Relaxed structures from a DFT study of one Ru atom on free-standing monolayer 1H-MoS2 with Re in place of one Mo

They can include metastable forms and reference structures, such as a clean host or a free molecule. Learned potentials proposed many of the starting structures, and made any amorphous part.

A slab (Mo26ReRuS54, net moment 3 μB), relaxed in r2SCAN+rVV10:
82
Lattice="14.2758 8.2421 0 -14.2758 8.2421 0 0 0 17" pbc="T T F"
S -12.181 7.106 6.525
S 12.159 7.106 6.524
S -0.011 12.872 6.796
S -1.632 10.072 6.937
S 1.61 10.072 6.937
S -3.393 12.7 6.871
S 3.371 12.7 6.871
S -7.859 4.567 7.013
S 7.836 4.567 7.013
S -9.42 7.331 7.002
S -6.345 7.324 7.04
S -3.198 7.346 7.026
S -0.011 7.348 7.013
S 3.175 7.346 7.026
S 6.323 7.324 7.04
S 9.398 7.331 7.002
S -4.839 10.044 7.008
S 4.817 10.044 7.008
S -7.977 10.088 7.04
S 7.955 10.088 7.04
S -3.134 1.9 7.061
S 3.112 1.9 7.061
S -4.744 4.597 7.052
S -1.591 4.624 7.09
S 1.568 4.624 7.09
S 4.721 4.597 7.052
S -0.011 1.887 7.19
Re -0.011 15.449 7.317
Mo -1.804 13.673 8.307
Mo 1.782 13.673 8.307
Mo -0.011 11.037 8.422
Mo 9.449 5.465 8.532
Mo -11.087 8.234 8.485
Mo 11.065 8.234 8.485
Mo -1.599 8.29 8.548
Mo 1.577 8.29 8.548
Mo -3.229 10.983 8.513
Mo 3.207 10.983 8.513
Mo 4.804 13.707 8.531
Mo -4.747 2.767 8.608
Mo 4.725 2.767 8.608
Mo -6.333 5.501 8.604
Mo -3.187 5.55 8.614
Mo 3.164 5.549 8.614
Mo 6.31 5.501 8.604
Mo -0.011 5.573 8.627
Mo -7.925 8.253 8.592
Mo -4.781 8.254 8.59
Mo 4.759 8.254 8.59
Mo 7.903 8.253 8.593
Mo -6.389 10.994 8.585
Mo 6.367 10.994 8.585
Mo -1.579 2.843 8.703
Mo 1.557 2.843 8.703
Ru -0.012 0.41 8.984
S -0.011 12.928 9.846
S -1.564 10.164 10.041
S 1.542 10.164 10.041
S -1.628 15.508 9.957
S 1.606 15.509 9.957
S -7.93 4.583 10.141
S 7.908 4.583 10.141
S -9.549 7.319 10.087
S 9.526 7.319 10.087
S -3.17 7.4 10.145
S -0.011 7.433 10.134
S 3.148 7.4 10.145
S -11.109 10.032 10.144
S 11.087 10.032 10.144
S -4.774 10.096 10.125
S 4.752 10.096 10.125
S -3.196 12.822 10.056
S 3.174 12.822 10.056
S -4.755 4.598 10.172
S 4.733 4.597 10.171
S -1.618 4.709 10.202
S 1.596 4.709 10.202
S -6.354 7.338 10.161
S 6.332 7.338 10.161
S -7.958 10.082 10.156
S 7.936 10.082 10.156
S -0.011 2.223 10.476

A slab (Mo26ReRuS54, net moment 3 μB), relaxed in r2SCAN+rVV10:
82
Lattice="14.2758 8.2421 0 -14.2758 8.2421 0 0 0 17" pbc="T T F"
S -3.17 2.146 6.742
S 9.295 7.202 6.78
S -1.316 15.434 6.753
S 0.007 1.816 6.942
S -4.773 4.63 6.93
S -1.557 4.643 6.91
S 1.595 4.569 6.906
S 4.75 4.569 6.906
S -12.626 7.31 6.892
S -9.495 7.309 6.904
S -6.34 7.341 6.906
S 0.017 7.348 6.901
S 3.174 7.315 6.914
S 6.312 7.32 6.932
S -3.163 7.352 6.901
S -11.095 10.069 6.901
S -7.942 10.061 6.896
S -4.751 10.073 6.899
S -1.565 10.075 6.901
S 1.62 10.065 6.908
S 4.78 10.069 6.932
S -6.376 12.778 6.906
S -3.163 12.804 6.91
S 0.052 12.775 6.896
S 3.203 12.805 6.912
S 6.358 12.81 6.927
S 7.946 10.068 6.978
Mo 11.145 8.265 7.575
Re -14.176 8.207 8.445
Mo -1.533 13.688 8.447
Mo 1.595 2.735 8.466
Mo -4.754 2.825 8.511
Mo -1.573 2.828 8.471
Mo -9.501 5.488 8.474
Mo -6.35 5.531 8.477
Mo -3.161 5.544 8.469
Mo 0.025 5.527 8.46
Mo 3.171 5.48 8.469
Mo 6.322 5.472 8.472
Mo -11.073 8.233 8.457
Mo -7.928 8.244 8.463
Mo 1.599 8.242 8.468
Mo 4.74 8.229 8.484
Mo 7.878 8.208 8.516
Mo -4.75 8.256 8.462
Mo -1.573 8.255 8.461
Mo -9.519 10.98 8.462
Mo -6.359 10.961 8.455
Mo -3.157 10.985 8.456
Mo 0.034 10.971 8.463
Mo 3.191 10.983 8.478
Mo 6.356 10.989 8.5
Mo -4.791 13.671 8.464
Mo 1.62 13.726 8.459
Ru 10.993 8.353 9.788
S -0.007 1.799 9.986
S -7.922 4.589 10.043
S 1.588 4.567 10.024
S 4.747 4.559 10.029
S -4.771 4.668 10.038
S -1.544 4.655 10.019
S -12.648 7.325 10.006
S -9.501 7.322 10.025
S 0.011 7.346 10.023
S 3.16 7.308 10.033
S 6.284 7.299 10.047
S -6.34 7.358 10.027
S -3.161 7.361 10.026
S -11.096 10.065 10.023
S -7.939 10.064 10.021
S -4.75 10.079 10.015
S -1.572 10.078 10.019
S 1.606 10.065 10.031
S 4.762 10.066 10.045
S -6.372 12.758 10.018
S -3.157 12.816 9.997
S 0.033 12.791 10.016
S 3.189 12.817 10.031
S 7.945 10.073 10.05
S -1.383 15.481 10.115
S 9.236 7.097 10.229
S -3.135 2.256 10.258
